Relaxed surfaces of BaCuSn2 (Cmcm)

Miller indices refer to the conventional cell with roughly a = 4.7 Å, b = 19.2 Å, c = 4.6 Å. A slab's termination, or an adsorbate's site, needn't be the most stable one. Unless it was free, the lattice is the bulk crystal's, which may come from another functional.

A (110) slab (6 Ba, 6 Cu and 12 Sn atoms), relaxed in PBEsol:
24
Lattice="4.6349 0 0 0 9.8787 0 0 0 28.5871" pbc="T T F"
Ba 1.159 7.653 7.992
Sn 3.476 5.116 8.613
Sn 1.159 1.361 9.136
Cu 1.159 3.934 9.083
Sn 3.476 9.663 9.76
Cu 3.476 7.128 10.509
Sn 1.159 5.796 10.895
Ba 3.476 3.087 11.484
Ba 1.159 9.015 12.441
Sn 3.476 6.37 13.186
Cu 1.159 5.022 13.458
Sn 1.159 2.515 14.113
Sn 3.476 0.889 14.474
Cu 3.476 8.26 15.13
Sn 1.159 6.912 15.401
Ba 3.476 4.267 16.146
Ba 1.159 0.316 17.103
Sn 3.476 7.486 17.692
Cu 1.159 6.154 18.078
Sn 1.159 3.619 18.827
Sn 3.476 2.043 19.451
Cu 3.476 9.348 19.504
Sn 1.159 8.166 19.974
Ba 3.476 5.629 20.595

A (131) slab (8 Ba, 8 Cu and 16 Sn atoms), relaxed in PBEsol:
32
Lattice="6.6255 0 0 1.5508 10.8012 0 0 0 26.3177" pbc="T T F"
Ba 2.56 6.141 8.447
Sn 7.767 9.404 8.494
Cu 5.929 4.955 8.606
Ba 4.253 10.696 8.78
Sn 0.967 2.953 8.868
Sn 4.268 2.978 8.853
Sn 5.854 7.453 9.011
Cu 5.938 0.965 9.564
Cu 2.632 3.541 10.954
Sn 4.043 8.172 11.16
Sn 4.306 1.571 11.632
Ba 5.893 4.788 11.624
Sn 0.951 1.587 11.657
Sn 2.587 5.876 12.04
Ba 7.432 9.22 11.956
Cu 4.186 10.459 12.494
Cu 5.963 2.004 13.824
Sn 7.563 6.586 14.278
Ba 2.718 3.242 14.362
Sn 1.022 0.074 14.66
Sn 4.292 0.091 14.686
Ba 4.257 7.675 14.694
Sn 6.106 4.29 15.157
Cu 7.517 8.922 15.364
Cu 2.66 0.696 16.754
Sn 4.295 5.009 17.306
Sn 2.557 9.509 17.45
Ba 5.896 1.766 17.538
Sn 5.882 9.484 17.465
Cu 4.22 7.508 17.711
Sn 2.382 3.058 17.824
Ba 0.964 6.321 17.871

A (100) slab (10 Ba, 10 Cu and 20 Sn atoms), relaxed in PBEsol:
40
Lattice="4.6349 0 0 0 19.1817 0 0 0 25.2688" pbc="T T F"
Sn 1.159 8.756 7.679
Sn 3.476 10.426 7.679
Ba 1.159 2.39 7.911
Sn 3.476 4.969 7.922
Sn 1.159 14.212 7.922
Ba 3.476 16.792 7.911
Cu 1.159 6.218 8.132
Cu 3.476 12.964 8.132
Sn 3.476 0.854 10.063
Sn 1.159 18.328 10.063
Cu 3.476 3.456 10.238
Ba 3.476 7.592 10.238
Ba 1.159 11.589 10.238
Cu 1.159 15.725 10.238
Sn 1.159 4.807 10.339
Sn 3.476 14.375 10.339
Ba 1.159 1.99 12.634
Sn 3.476 4.776 12.634
Cu 1.159 6.173 12.634
Sn 1.159 8.762 12.634
Sn 3.476 10.42 12.634
Cu 3.476 13.009 12.634
Sn 1.159 14.406 12.634
Ba 3.476 17.192 12.634
Sn 1.159 4.807 14.93
Sn 3.476 14.375 14.93
Cu 3.476 3.456 15.03
Ba 3.476 7.592 15.031
Ba 1.159 11.589 15.031
Cu 1.159 15.725 15.03
Sn 3.476 0.854 15.206
Sn 1.159 18.328 15.206
Cu 1.159 6.218 17.137
Cu 3.476 12.964 17.137
Sn 3.476 4.969 17.347
Sn 1.159 14.212 17.347
Ba 1.159 2.39 17.358
Ba 3.476 16.792 17.358
Sn 1.159 8.756 17.59
Sn 3.476 10.426 17.59

A (150) slab (8 Ba, 8 Cu and 16 Sn atoms), relaxed in PBEsol:
32
Lattice="4.6349 0 0 0 15.234 0 0 0 26.2245" pbc="T T F"
Sn 1.159 6.046 7.961
Sn 3.476 12.222 7.994
Ba 3.476 8.652 8.332
Cu 3.476 14.757 8.677
Ba 1.159 2.269 8.814
Cu 1.159 11.407 9.085
Sn 3.476 4.926 9.193
Sn 1.159 13.984 9.369
Sn 1.159 9.537 10.803
Sn 3.476 0.686 11.015
Cu 3.476 3.374 11.305
Ba 1.159 5.97 11.694
Ba 3.476 12.281 11.658
Cu 1.159 15.023 11.961
Sn 3.476 8.63 12.208
Sn 1.159 2.479 12.368
Sn 3.476 4.358 13.856
Sn 1.159 13.44 14.017
Cu 3.476 7.047 14.263
Ba 3.476 0.866 14.531
Ba 1.159 9.789 14.567
Cu 1.159 3.462 14.92
Sn 1.159 6.151 15.21
Sn 3.476 12.533 15.421
Sn 3.476 8.087 16.855
Sn 1.159 1.91 17.031
Cu 3.476 10.663 17.14
Ba 3.476 4.567 17.411
Cu 1.159 7.314 17.548
Ba 1.159 13.419 17.892
Sn 1.159 9.848 18.23
Sn 3.476 0.79 18.264
